Relaxed structures: F-43m GaAs(110) on Pbam Bi2Al4O9(010)

2 cells of GaAs(110) on 1 of Bi2Al4O9(010), with [001] along [001]; the film is strained by +0.5% and −3.7% in the plane and +0.6% along its normal. The learned potential PET-MAD placed the film on the substrate, for up to three pairs of terminations. DFT then relaxed up to 6 Å on each side of the interface, with the rest of the substrate held and the rest of the film rigid, and the same atoms of each slab alone.

The strained slab of F-43m GaAs(110) alone (24 As and 24 Ga atoms), relaxed in r2SCAN+rVV10:
48
Lattice="5.6766 0 0 0 7.6954 0 0 0 35.84" pbc="T T F"
As 1.975 2.331 6.62
As 1.974 6.178 6.621
Ga 3.201 0.407 7.316
Ga 3.201 4.254 7.316
Ga 0.795 2.334 8.789
Ga 0.795 6.182 8.789
As 5.009 0.41 8.906
As 5.009 4.258 8.906
Ga 3.603 0.414 10.911
As 2.139 2.338 10.871
Ga 3.603 4.261 10.911
As 2.14 6.186 10.871
As 5.003 0.416 12.898
Ga 0.777 2.339 12.898
As 5.003 4.264 12.898
Ga 0.777 6.187 12.898
Ga 3.615 0.415 14.907
As 2.164 2.34 14.907
Ga 3.615 4.263 14.907
As 2.164 6.188 14.907
As 5.003 0.416 16.916
Ga 0.777 2.339 16.916
As 5.003 4.264 16.916
Ga 0.777 6.187 16.916
Ga 3.615 0.415 18.925
As 2.164 2.34 18.925
Ga 3.615 4.263 18.925
As 2.164 6.188 18.925
As 5.003 0.416 20.933
Ga 0.777 2.339 20.933
As 5.003 4.264 20.933
Ga 0.777 6.187 20.933
Ga 3.615 0.415 22.942
As 2.164 2.34 22.942
Ga 3.615 4.263 22.942
As 2.164 6.188 22.942
Ga 0.762 2.338 24.93
Ga 0.762 6.186 24.93
As 4.976 0.414 24.969
As 4.976 4.262 24.969
As 2.172 2.334 26.933
As 2.172 6.182 26.933
Ga 3.634 0.411 27.051
Ga 3.634 4.258 27.051
Ga 0.364 2.33 28.523
Ga 0.364 6.178 28.523
As 4.815 0.406 29.22
As 4.815 4.254 29.22
